Relaxed structures from a DFT study of these cases:
- tricarbonyl(trimethylenemethane)ruthenium adsorbed on a full inhibitor layer of trimethoxy(propyl)silane (bound by Si(nPr)(OMe)3 + H* → SiC5H13O2* + CH4O; 2.5 per nm²) on amorphous HfO2 with 6.7 OH per nm²
- the reaction [C5H13O2Si]* + Ru(tmm)(CO)3 → [C5H13O2Si]Ru(tmm)(CO)2* + CO (Ru(tmm)(CO)3 = tricarbonyl(trimethylenemethane)ruthenium) at a full inhibitor layer of trimethoxy(propyl)silane (bound by Si(nPr)(OMe)3 + H* → SiC5H13O2* + CH4O; 2.5 per nm²) on amorphous HfO2 with 6.7 OH per nm²
- the reaction O-H* + Ru(tmm)(CO)3 → O-Ru(CO)3(tmm·H)* (Ru(tmm)(CO)3 = tricarbonyl(trimethylenemethane)ruthenium) at a full inhibitor layer of trimethoxy(propyl)silane (bound by Si(nPr)(OMe)3 + H* → SiC5H13O2* + CH4O; 2.5 per nm²) on amorphous HfO2 with 6.7 OH per nm²
- the reaction Ru(tmm)(CO)3 → Ru(tmm)(CO)2* + CO (Ru(tmm)(CO)3 = tricarbonyl(trimethylenemethane)ruthenium) at a full inhibitor layer of trimethoxy(propyl)silane (bound by Si(nPr)(OMe)3 + H* → SiC5H13O2* + CH4O; 2.5 per nm²) on amorphous HfO2 with 6.7 OH per nm²
- tricarbonyl(trimethylenemethane)ruthenium adsorbed on a full inhibitor layer of trimethoxy(propyl)silane (bound by Si(nPr)(OMe)3 + H* → SiC5H13O2* + CH4O; 2.5 per nm²), less one molecule per cell, on amorphous HfO2 with 6.7 OH per nm²
- the reaction O-H* + Ru(tmm)(CO)3 → O-Ru(CO)3(tmm·H)* (Ru(tmm)(CO)3 = tricarbonyl(trimethylenemethane)ruthenium) at a full inhibitor layer of trimethoxy(propyl)silane (bound by Si(nPr)(OMe)3 + H* → SiC5H13O2* + CH4O; 2.5 per nm²), less one molecule per cell, on amorphous HfO2 with 6.7 OH per nm²
- the reaction [C5H13O2Si]* + Ru(tmm)(CO)3 → [C5H13O2Si]Ru(tmm)(CO)2* + CO (Ru(tmm)(CO)3 = tricarbonyl(trimethylenemethane)ruthenium) at a full inhibitor layer of trimethoxy(propyl)silane (bound by Si(nPr)(OMe)3 + H* → SiC5H13O2* + CH4O; 2.5 per nm²), less one molecule per cell, on amorphous HfO2 with 6.7 OH per nm²
- the reaction Ru(tmm)(CO)3 → Ru(tmm)(CO)2* + CO (Ru(tmm)(CO)3 = tricarbonyl(trimethylenemethane)ruthenium) at a full inhibitor layer of trimethoxy(propyl)silane (bound by Si(nPr)(OMe)3 + H* → SiC5H13O2* + CH4O; 2.5 per nm²), less one molecule per cell, on amorphous HfO2 with 6.7 OH per nm²

They can include metastable forms and reference structures, such as a clean host or a free molecule. Learned potentials proposed many of the starting structures, and made any amorphous part.

A slab (C17H44Hf28O70RuSi2), relaxed in r2SCAN+rVV10 with the first 49 atoms held:
162
Lattice="11.0452 0 0 -0.3012 10.8186 0 0 0 30" pbc="T T F"
H 3.936 6.808 6
O 4.147 7.473 6.655
H 0.503 1.544 7.021
H 2.618 3.776 7.005
O 1.034 0.885 7.479
O 1.971 3.436 7.627
H 6.892 8.544 7.691
O 1.544 9.102 7.87
O 9.528 8.735 8.066
Hf 3.057 7.979 8.209
H 4.377 10.627 8.22
O 2.018 6.307 8.3
O 4.565 9.685 8.312
O 6.901 8.257 8.61
Hf -0.088 9.996 8.559
O 10.165 4.413 8.75
Hf 2.333 1.742 8.914
O 4.261 1.958 8.916
Hf 1.026 4.792 8.981
H 6.879 6.044 8.958
O 9.872 0.572 9.287
O 6.962 5.309 9.578
O 7.571 2.533 9.751
Hf 8.725 8.243 9.782
O 1.72 0.124 9.932
Hf 5.617 9.168 10.042
O 1.548 3.061 10.13
Hf 8.717 4.309 10.109
O 3.958 7.954 10.117
Hf 5.618 2.347 10.356
O 9.403 6.454 10.389
O 10.53 9.066 10.431
O 5.564 0.263 10.567
Hf 8.797 1.012 10.78
O 7.66 9.826 10.836
O 0.983 5.385 10.872
O 5.046 4.194 10.951
O 6.887 7.56 10.973
O 9.74 2.813 11.216
Hf 6.206 5.764 11.69
O 1.466 8.172 11.661
Hf 0.733 10.249 11.7
Hf -0.152 6.857 11.828
Hf 0.517 3.438 11.92
O 7.726 4.499 11.956
O 4.279 2.079 12.061
O 6.846 1.814 12.203
Hf 3.387 7.977 12.179
O 5.192 9.052 12.168
O 9.959 0.163 12.266
O 0.982 1.474 12.344
O 4.175 6.115 12.33
Hf 5.164 0.31 12.649
O 10.294 5.027 12.59
O 2.81 10.176 12.557
Hf 4.005 4.008 12.736
Hf 7.385 8.69 12.747
O 9.412 8.1 12.767
O 2.085 3.823 13.175
O 6.785 6.866 13.482
O 6.681 10.451 13.498
Hf 7.466 3.126 13.636
O 5.739 4.217 13.608
O 0.461 9.911 13.724
O 0.391 6.857 13.893
Hf 10.796 1.069 13.997
O 8.86 1.729 14.246
O 3.022 8.112 14.234
O -0.071 3.154 14.257
O 4.408 0.284 14.538
Hf 10.205 5.144 14.573
Hf 10.163 8.598 14.721
Hf 2.275 10.099 14.713
O 8.277 4.676 14.814
H 5.752 4.963 14.815
O 7.974 8.781 14.826
O 3.182 5.151 14.984
Hf 7.925 0.132 15.136
O 1.573 1.22 15.1
O 6.576 1.863 15.153
Hf 1.87 3.327 15.196
Hf 7.392 6.749 15.44
Hf 1.925 6.801 15.351
O 9.648 10.527 15.405
O 3.864 2.822 15.463
O 9.451 6.854 15.578
O 5.815 5.425 15.733
O 0.728 5.066 15.84
O 0.966 8.576 15.843
Hf 4.988 1.3 16.218
O 3.087 10.424 16.65
Hf 4.221 4.696 16.748
O 6.286 7.973 16.654
O 6.281 10.63 16.683
H 6.176 9.637 16.806
O 3.038 6.516 17.105
H 5.601 7.533 17.172
O 2.338 3.709 17.323
O 5.261 2.997 17.496
H 1.677 4.369 17.573
H 0.154 9.84 17.605
H 9.857 5.368 17.71
O 7.841 5.871 17.767
H 3.241 7.199 17.762
H 9.52 7.066 18.053
H 5.888 3.164 18.22
C 9.189 6.046 18.242
Si 2.992 10.31 18.24
H 10.22 1.023 18.362
O 5.206 5.604 18.359
O 4.491 0.62 18.528
H 1.633 1.103 18.588
H 8.732 3.32 18.585
O 3.478 8.818 18.743
C 0.14 10.119 18.661
H 9.02 10.358 18.683
Si 6.681 5.532 18.944
C 1.717 0.086 18.998
C 10.222 0.1 18.95
O 0.899 6.63 19.1
H 0.126 9.177 19.221
H 9.254 5.843 19.314
O 6.938 3.955 19.428
H 8.005 8.25 19.387
C 8.189 3.294 19.535
H 6.289 8.503 19.465
H 0.685 2.977 19.63
H 3.056 3.601 19.58
C 5.201 0.827 19.74
H 6.092 0.194 19.757
H 5.49 1.876 19.805
H 8.005 2.251 19.799
H 10.151 0.374 20.008
C 1.117 5.998 20.03
C 7.141 8.142 20.05
H 1.819 0.221 20.083
H 3.704 7.312 20.099
C 3.47 8.378 20.098
H 8.811 3.746 20.315
C 6.941 6.662 20.401
H 4.57 0.594 20.603
H 2.491 8.535 20.561
C 0.724 2.991 20.712
C 3.055 3.606 20.664
H 4.232 8.898 20.685
H 7.784 6.313 21.012
H 6.059 6.549 21.044
H 7.525 10.054 21.022
H 10.913 2.573 21.227
H 4.018 3.715 21.151
C 7.343 9.01 21.286
C 2.005 2.924 21.35
Ru 1.456 4.919 21.568
H 8.201 8.661 21.867
H 6.469 8.971 21.943
C -0.149 5.39 22.488
C 2.639 6.132 22.456
C 1.977 3.096 22.77
O 9.912 5.632 23.024
O 3.381 6.831 22.979
H 1.143 2.69 23.329
H 2.915 3.178 23.304

A slab (C17H44Hf28O70RuSi2), relaxed in r2SCAN+rVV10 with the first 49 atoms held:
162
Lattice="11.0452 0 0 -0.3012 10.8186 0 0 0 30" pbc="T T F"
H 3.936 6.808 6
O 4.147 7.473 6.655
H 0.503 1.544 7.021
H 2.618 3.776 7.005
O 1.034 0.885 7.479
O 1.971 3.436 7.627
H 6.892 8.544 7.691
O 1.544 9.102 7.87
O 9.528 8.735 8.066
Hf 3.057 7.979 8.209
H 4.377 10.627 8.22
O 2.018 6.307 8.3
O 4.565 9.685 8.312
O 6.901 8.257 8.61
Hf -0.088 9.996 8.559
O 10.165 4.413 8.75
Hf 2.333 1.742 8.914
O 4.261 1.958 8.916
Hf 1.026 4.792 8.981
H 6.879 6.044 8.958
O 9.872 0.572 9.287
O 6.962 5.309 9.578
O 7.571 2.533 9.751
Hf 8.725 8.243 9.782
O 1.72 0.124 9.932
Hf 5.617 9.168 10.042
O 1.548 3.061 10.13
Hf 8.717 4.309 10.109
O 3.958 7.954 10.117
Hf 5.618 2.347 10.356
O 9.403 6.454 10.389
O 10.53 9.066 10.431
O 5.564 0.263 10.567
Hf 8.797 1.012 10.78
O 7.66 9.826 10.836
O 0.983 5.385 10.872
O 5.046 4.194 10.951
O 6.887 7.56 10.973
O 9.74 2.813 11.216
Hf 6.206 5.764 11.69
O 1.466 8.172 11.661
Hf 0.733 10.249 11.7
Hf -0.152 6.857 11.828
Hf 0.517 3.438 11.92
O 7.726 4.499 11.956
O 4.279 2.079 12.061
O 6.846 1.814 12.203
Hf 3.387 7.977 12.179
O 5.192 9.052 12.168
O 9.963 0.164 12.263
O 0.984 1.477 12.342
O 4.173 6.116 12.328
Hf 5.162 0.307 12.648
O 10.295 5.03 12.589
O 2.81 10.178 12.557
Hf 4.004 4.005 12.731
O 9.413 8.099 12.772
Hf 7.386 8.684 12.75
O 2.083 3.834 13.176
O 6.787 6.863 13.482
O 6.683 10.45 13.493
Hf 7.465 3.13 13.63
O 5.738 4.218 13.597
O 0.459 9.912 13.724
O 0.39 6.861 13.897
Hf 10.796 1.074 13.994
O 8.86 1.734 14.244
O 3.021 8.115 14.237
O -0.071 3.159 14.257
O 4.413 0.273 14.542
Hf 10.211 5.146 14.571
Hf 10.162 8.597 14.73
Hf 2.269 10.1 14.718
O 8.275 4.687 14.8
H 5.717 4.986 14.793
O 7.972 8.774 14.83
O 3.179 5.164 14.997
Hf 7.924 0.133 15.13
O 1.57 1.227 15.094
O 6.579 1.865 15.154
Hf 1.872 3.335 15.198
O 3.875 2.834 15.446
Hf 7.404 6.73 15.447
Hf 1.92 6.808 15.359
O 9.644 10.53 15.396
O 9.465 6.853 15.598
O 5.783 5.446 15.708
O 0.737 5.066 15.832
O 0.97 8.589 15.848
Hf 4.982 1.312 16.207
O 6.347 7.928 16.721
O 3.051 10.485 16.661
O 6.281 10.622 16.675
Hf 4.217 4.717 16.756
H 6.188 9.636 16.82
O 3.006 6.52 17.137
H 5.658 7.486 17.233
O 2.358 3.693 17.317
H 0.131 10.541 17.329
H 8.98 3.938 17.359
H 9.849 5.507 17.42
O 5.258 3.011 17.505
H 1.689 4.322 17.616
O 7.804 5.626 17.642
C 9.039 4.918 17.843
H 3.225 7.203 17.785
H 5.827 3.106 18.285
Si 2.947 10.406 18.254
O 5.209 5.659 18.357
C 0.093 10.538 18.418
H 9.294 0.075 18.47
O 4.553 0.598 18.521
H 10.281 1.543 18.525
H 1.747 1.373 18.741
H -0.01 9.485 18.707
O 3.295 8.901 18.828
C 10.216 0.506 18.873
H 9.243 4.778 18.907
Si 6.698 5.517 18.909
C 1.7 0.301 18.979
H 7.67 8.429 18.978
H 6.497 0.437 19.148
O 0.801 5.786 19.247
O 6.827 3.982 19.534
C 5.507 0.617 19.573
H 6.059 8.454 19.637
H 3.502 3.215 19.689
C 7.099 8.214 19.886
H 10.13 0.527 19.964
H 1.705 0.235 20.075
H 5.483 1.591 20.066
C 2.863 8.426 20.101
H 8.363 2.749 20.151
C 1.203 5.256 20.18
C 7.216 6.724 20.226
H 3.222 7.403 20.213
H 1.772 8.43 20.174
H 4.995 10.653 20.306
H 8.262 6.508 20.485
C 7.663 3.482 20.562
H 4.278 5.397 20.551
C 3.269 2.947 20.713
H 7.533 10.157 20.78
H 2.997 1.913 20.881
H 3.277 9.03 20.915
H 8.235 4.277 21.048
C 7.586 9.095 21.03
H 6.641 6.503 21.136
H 7.047 2.995 21.322
H 8.628 8.87 21.274
C 4.013 5.079 21.554
Ru 1.883 4.386 21.737
C 3.843 3.681 21.796
H 6.995 8.93 21.935
C 0.416 3.181 21.958
O 10.599 2.438 22.089
H 4.332 5.714 22.372
C 1.303 5.719 22.978
C 3.337 3.342 23.091
H 3.078 2.311 23.296
O 0.999 6.522 23.735
H 3.645 3.934 23.944

A slab (C17H44Hf28O70RuSi2), relaxed in r2SCAN+rVV10 with the first 49 atoms held:
162
Lattice="11.0452 0 0 -0.3012 10.8186 0 0 0 30" pbc="T T F"
H 3.936 6.808 6
O 4.147 7.473 6.655
H 0.503 1.544 7.021
H 2.618 3.776 7.005
O 1.034 0.885 7.479
O 1.971 3.436 7.627
H 6.892 8.544 7.691
O 1.544 9.102 7.87
O 9.528 8.735 8.066
Hf 3.057 7.979 8.209
H 4.377 10.627 8.22
O 2.018 6.307 8.3
O 4.565 9.685 8.312
O 6.901 8.257 8.61
Hf -0.088 9.996 8.559
O 10.165 4.413 8.75
Hf 2.333 1.742 8.914
O 4.261 1.958 8.916
Hf 1.026 4.792 8.981
H 6.879 6.044 8.958
O 9.872 0.572 9.287
O 6.962 5.309 9.578
O 7.571 2.533 9.751
Hf 8.725 8.243 9.782
O 1.72 0.124 9.932
Hf 5.617 9.168 10.042
O 1.548 3.061 10.13
Hf 8.717 4.309 10.109
O 3.958 7.954 10.117
Hf 5.618 2.347 10.356
O 9.403 6.454 10.389
O 10.53 9.066 10.431
O 5.564 0.263 10.567
Hf 8.797 1.012 10.78
O 7.66 9.826 10.836
O 0.983 5.385 10.872
O 5.046 4.194 10.951
O 6.887 7.56 10.973
O 9.74 2.813 11.216
Hf 6.206 5.764 11.69
O 1.466 8.172 11.661
Hf 0.733 10.249 11.7
Hf -0.152 6.857 11.828
Hf 0.517 3.438 11.92
O 7.726 4.499 11.956
O 4.279 2.079 12.061
O 6.846 1.814 12.203
Hf 3.387 7.977 12.179
O 5.192 9.052 12.168
O 9.96 0.165 12.265
O 0.981 1.476 12.345
O 4.172 6.115 12.327
Hf 5.167 0.309 12.65
O 10.298 5.027 12.591
O 2.812 10.178 12.559
Hf 3.999 4.008 12.724
O 9.412 8.098 12.773
Hf 7.385 8.683 12.752
O 2.082 3.815 13.181
O 6.785 6.863 13.483
O 6.683 10.448 13.5
Hf 7.46 3.127 13.635
O 5.728 4.206 13.601
O 0.459 9.911 13.723
O 0.388 6.859 13.895
Hf 10.796 1.07 13.999
O 8.859 1.731 14.248
O 3.028 8.112 14.234
O -0.074 3.156 14.267
O 4.411 0.3 14.537
Hf 10.207 5.145 14.572
Hf 10.163 8.595 14.731
Hf 2.276 10.106 14.71
O 8.267 4.693 14.793
H 5.702 5.01 14.783
O 7.972 8.77 14.835
O 3.173 5.148 14.986
Hf 7.926 0.13 15.138
O 1.573 1.221 15.102
O 6.581 1.863 15.159
Hf 1.867 3.335 15.207
Hf 1.922 6.807 15.352
O 9.647 10.526 15.403
O 3.862 2.825 15.501
Hf 7.408 6.733 15.455
O 9.469 6.85 15.606
O 5.764 5.475 15.692
O 0.735 5.067 15.832
O 0.974 8.587 15.839
Hf 4.991 1.307 16.224
O 3.105 10.429 16.641
Hf 4.215 4.71 16.749
O 6.285 10.628 16.687
O 6.389 7.92 16.776
H 6.202 9.649 16.858
O 2.992 6.51 17.124
H 8.868 3.871 17.183
H 5.647 7.499 17.229
O 2.343 3.719 17.343
H 9.827 5.366 17.435
O 5.315 3.028 17.499
H 1.684 4.376 17.605
O 7.787 5.583 17.623
H 0.097 9.923 17.57
C 8.973 4.784 17.775
H 3.209 7.198 17.772
Si 2.956 10.35 18.228
H 5.912 3.138 18.251
O 5.178 5.674 18.329
H 10.148 1.073 18.37
O 4.47 0.647 18.526
H 1.593 1.169 18.517
C 0.103 10.186 18.629
O 3.397 8.852 18.75
H 8.984 10.391 18.718
H 9.131 4.511 18.82
Si 6.668 5.603 18.884
C 10.183 0.149 18.957
C 1.677 0.162 18.951
O 0.681 6.594 19.121
H 0.11 9.236 19.174
H 9.063 7.473 19.257
O 6.838 4.124 19.621
H 6.678 7.9 19.635
C 4.907 1.143 19.785
H 4.731 2.218 19.834
H 1.763 3.172 19.755
H 5.975 0.941 19.895
H 1.775 0.317 20.033
H 10.139 0.421 20.017
C 7.121 6.983 20.044
H 3.71 4.664 20.056
C 0.961 6.099 20.113
C 3.446 8.479 20.122
C 8.631 7.182 20.22
H 3.608 7.401 20.173
H 9.109 6.231 20.484
H 4.365 0.661 20.602
H 2.509 8.723 20.633
H 4.275 8.976 20.635
H 8.438 3.405 20.724
C 1.626 3.164 20.831
C 7.428 3.809 20.865
H 6.639 6.822 21.018
H 8.532 9.184 21.04
C 3.53 4.612 21.123
H 0.907 2.454 21.222
C 8.981 8.218 21.28
H 6.82 3.05 21.364
H 10.063 8.363 21.359
H 7.494 4.683 21.517
C 2.721 3.563 21.659
Ru 1.453 5.21 21.739
H 4.304 5.042 21.75
H 8.613 7.911 22.263
C 10.753 5.053 22.495
C 1.966 6.765 22.718
O 9.727 4.931 22.992
C 2.424 3.678 23.054
O 2.317 7.686 23.303
H 1.727 2.979 23.498
H 3.18 4.082 23.716

A slab (C10H38Hf28O67Si2), relaxed in r2SCAN+rVV10 with the first 49 atoms held:
145
Lattice="11.0452 0 0 -0.3012 10.8186 0 0 0 30" pbc="T T F"
H 3.936 6.808 6
O 4.147 7.473 6.655
H 0.503 1.544 7.021
H 2.618 3.776 7.005
O 1.034 0.885 7.479
O 1.971 3.436 7.627
H 6.892 8.544 7.691
O 1.544 9.102 7.87
O 9.528 8.735 8.066
Hf 3.057 7.979 8.209
H 4.377 10.627 8.22
O 2.018 6.307 8.3
O 4.565 9.685 8.312
O 6.901 8.257 8.61
Hf -0.088 9.996 8.559
O 10.165 4.413 8.75
Hf 2.333 1.742 8.914
O 4.261 1.958 8.916
Hf 1.026 4.792 8.981
H 6.879 6.044 8.958
O 9.872 0.572 9.287
O 6.962 5.309 9.578
O 7.571 2.533 9.751
Hf 8.725 8.243 9.782
O 1.72 0.124 9.932
Hf 5.617 9.168 10.042
O 1.548 3.061 10.13
Hf 8.717 4.309 10.109
O 3.958 7.954 10.117
Hf 5.618 2.347 10.356
O 9.403 6.454 10.389
O 10.53 9.066 10.431
O 5.564 0.263 10.567
Hf 8.797 1.012 10.78
O 7.66 9.826 10.836
O 0.983 5.385 10.872
O 5.046 4.194 10.951
O 6.887 7.56 10.973
O 9.74 2.813 11.216
Hf 6.206 5.764 11.69
O 1.466 8.172 11.661
Hf 0.733 10.249 11.7
Hf -0.152 6.857 11.828
Hf 0.517 3.438 11.92
O 7.726 4.499 11.956
O 4.279 2.079 12.061
O 6.846 1.814 12.203
Hf 3.387 7.977 12.179
O 5.192 9.052 12.168
O 9.96 0.163 12.266
O 0.984 1.475 12.343
O 4.174 6.116 12.331
Hf 5.161 0.309 12.648
O 10.292 5.029 12.587
O 2.81 10.176 12.557
Hf 4.008 4.006 12.741
Hf 7.383 8.69 12.747
O 9.411 8.101 12.767
O 2.085 3.838 13.173
O 6.787 6.865 13.48
O 6.68 10.453 13.496
Hf 7.467 3.129 13.632
O 5.745 4.226 13.602
O 0.46 9.912 13.723
O 0.39 6.859 13.895
Hf 10.793 1.07 13.995
O 8.858 1.73 14.248
O -0.072 3.153 14.247
O 3.018 8.112 14.238
O 4.408 0.278 14.538
Hf 10.203 5.144 14.568
Hf 10.158 8.602 14.72
Hf 2.273 10.098 14.716
O 8.277 4.674 14.819
H 5.748 4.961 14.821
O 7.973 8.783 14.826
O 3.182 5.171 14.993
Hf 7.921 0.134 15.136
O 1.571 1.22 15.097
O 6.574 1.871 15.152
Hf 1.868 3.325 15.192
O 3.872 2.834 15.424
Hf 7.389 6.749 15.442
Hf 1.913 6.802 15.354
O 9.644 10.529 15.403
O 9.451 6.857 15.573
O 5.812 5.418 15.739
O 0.723 5.059 15.834
O 0.963 8.584 15.848
Hf 4.98 1.312 16.208
O 6.265 7.976 16.633
O 3.082 10.46 16.657
O 6.272 10.642 16.68
Hf 4.201 4.71 16.757
H 6.158 9.653 16.806
O 2.962 6.491 17.156
H 5.596 7.528 17.165
O 2.351 3.669 17.302
O 5.227 3 17.503
H 0.107 10.035 17.521
H 1.689 4.291 17.627
H 9.864 5.353 17.619
O 7.86 5.895 17.723
H 3.19 7.199 17.777
H 8.365 3.312 17.921
H 9.565 7.021 18.122
C 9.213 5.993 18.212
Si 2.934 10.36 18.245
H 10.19 1.195 18.304
H 5.809 3.177 18.258
O 5.219 5.627 18.336
O 4.482 0.6 18.571
H 1.622 1.232 18.592
C 0.083 10.274 18.586
H 8.967 10.539 18.608
O 3.311 8.835 18.75
C 10.175 0.266 18.883
Si 6.703 5.537 18.902
C 1.668 0.202 18.975
C 8.1 3.138 18.968
H 7.791 2.096 19.079
H 0.043 9.311 19.109
H 7.787 8.317 19.185
H 9.266 5.683 19.259
O 7.018 3.971 19.371
H 6.081 8.463 19.468
H 8.977 3.304 19.598
H 10.104 0.532 19.942
C 4.951 0.994 19.852
H 5.129 2.068 19.857
C 7.019 8.169 19.95
H 1.744 0.297 20.065
H 5.88 0.467 20.079
H 3.478 7.335 20.122
C 3.19 8.387 20.096
C 6.957 6.686 20.344
H 2.162 8.488 20.455
H 4.212 0.766 20.625
H 3.86 8.944 20.759
H 7.391 10.125 20.832
H 7.864 6.413 20.895
H 6.13 6.521 21.045
C 7.306 9.079 21.137
H 8.247 8.802 21.62
H 6.518 9.008 21.892

A slab (C17H44Hf28O70RuSi2), relaxed in r2SCAN+rVV10 with the first 49 atoms held:
162
Lattice="11.0452 0 0 -0.3012 10.8186 0 0 0 30" pbc="T T F"
H 3.936 6.808 6
O 4.147 7.473 6.655
H 0.503 1.544 7.021
H 2.618 3.776 7.005
O 1.034 0.885 7.479
O 1.971 3.436 7.627
H 6.892 8.544 7.691
O 1.544 9.102 7.87
O 9.528 8.735 8.066
Hf 3.057 7.979 8.209
H 4.377 10.627 8.22
O 2.018 6.307 8.3
O 4.565 9.685 8.312
O 6.901 8.257 8.61
Hf -0.088 9.996 8.559
O 10.165 4.413 8.75
Hf 2.333 1.742 8.914
O 4.261 1.958 8.916
Hf 1.026 4.792 8.981
H 6.879 6.044 8.958
O 9.872 0.572 9.287
O 6.962 5.309 9.578
O 7.571 2.533 9.751
Hf 8.725 8.243 9.782
O 1.72 0.124 9.932
Hf 5.617 9.168 10.042
O 1.548 3.061 10.13
Hf 8.717 4.309 10.109
O 3.958 7.954 10.117
Hf 5.618 2.347 10.356
O 9.403 6.454 10.389
O 10.53 9.066 10.431
O 5.564 0.263 10.567
Hf 8.797 1.012 10.78
O 7.66 9.826 10.836
O 0.983 5.385 10.872
O 5.046 4.194 10.951
O 6.887 7.56 10.973
O 9.74 2.813 11.216
Hf 6.206 5.764 11.69
O 1.466 8.172 11.661
Hf 0.733 10.249 11.7
Hf -0.152 6.857 11.828
Hf 0.517 3.438 11.92
O 7.726 4.499 11.956
O 4.279 2.079 12.061
O 6.846 1.814 12.203
Hf 3.387 7.977 12.179
O 5.192 9.052 12.168
O 9.959 0.163 12.267
O 0.981 1.476 12.344
O 4.171 6.113 12.331
O 10.297 5.026 12.592
O 2.813 10.175 12.56
Hf 5.145 0.304 12.655
Hf 4.008 4.011 12.733
Hf 7.384 8.692 12.745
O 9.414 8.099 12.762
O 2.088 3.819 13.183
O 6.775 6.862 13.474
O 6.676 10.454 13.491
Hf 7.461 3.122 13.626
O 5.732 4.21 13.616
O 0.468 9.908 13.725
O 0.404 6.856 13.889
Hf 10.795 1.069 14
O 8.861 1.741 14.246
O 3.035 8.113 14.235
O -0.065 3.151 14.263
O 4.392 0.281 14.552
Hf 10.205 5.144 14.575
Hf 10.169 8.597 14.717
Hf 2.267 10.099 14.746
O 8.272 4.684 14.788
O 7.98 8.779 14.816
H 5.77 4.909 14.859
O 3.2 5.131 15.012
Hf 7.928 0.134 15.124
O 1.58 1.213 15.098
O 6.566 1.872 15.166
Hf 1.879 3.312 15.186
Hf 1.947 6.805 15.343
Hf 7.379 6.75 15.425
O 9.649 10.523 15.387
O 3.841 2.8 15.515
O 9.448 6.848 15.553
O 0.742 5.08 15.829
O 5.857 5.352 15.784
O 0.972 8.568 15.848
Hf 4.992 1.264 16.243
O 6.153 8.011 16.482
O 6.273 10.58 16.62
H 6.145 9.567 16.672
O 3.096 10.397 16.702
H 7.64 3.434 16.783
Hf 4.225 4.682 16.8
O 3.03 6.511 17.127
H 5.521 7.617 17.095
H 1.613 4.562 17.282
O 2.251 3.826 17.369
O 5.124 2.933 17.581
C 8.122 3.272 17.744
H 9.129 3.694 17.717
H 3.353 7.234 17.699
H 9.543 7.395 17.717
O 7.825 6.263 17.791
H 8.203 2.201 17.944
H 5.774 3.08 18.287
C 8.643 7.328 18.322
H 8.091 8.271 18.282
Si 3.274 10.094 18.268
O 5.294 5.535 18.371
H 0.13 9.371 18.421
O 4.716 0.464 18.528
H 0.131 5.849 18.485
O 3.972 8.617 18.558
O 10.46 1.219 18.683
O 7.36 3.851 18.811
C 0.192 2.045 18.906
Si 6.819 5.415 18.852
H 1.216 8.156 19.04
H 1.694 0.383 19.328
H 9.885 4.824 19.305
C -0.121 5.126 19.255
H 8.926 7.103 19.346
C 0.768 9.129 19.276
H 6.188 10.506 19.262
Ru 1.353 3.435 19.422
C 1.842 10.217 19.412
C 5.745 0.445 19.518
H 6.223 1.425 19.54
H 2.354 6.054 19.531
H 4.505 7.156 19.882
C 4.03 8.134 19.914
C 2.733 2.477 20.25
C 2.043 5.37 20.308
H 3.029 8.033 20.336
H 6.616 8.021 20.348
H 2.269 10.191 20.424
H 5.318 0.253 20.503
C 0.656 5.08 20.45
H 10.238 8.225 20.479
H 4.609 8.811 20.541
C 7.039 5.894 20.641
C -0.055 9.011 20.552
H 10.484 9.953 20.777
O 3.527 1.999 20.943
H 7.924 5.374 21.023
H 6.191 5.379 21.116
C 7.054 7.364 21.104
H 2.701 5.269 21.164
H 8.089 7.698 21.209
C 0.37 3.937 21.282
H 10.387 3.598 21.354
H 0.588 8.765 21.403
H 0.974 3.777 22.168
H 5.287 7.276 22.36
C 6.338 7.567 22.432
H 6.376 8.609 22.757
C 3.303 10.367 22.913
H 6.793 6.952 23.213
O 2.501 10.812 23.565
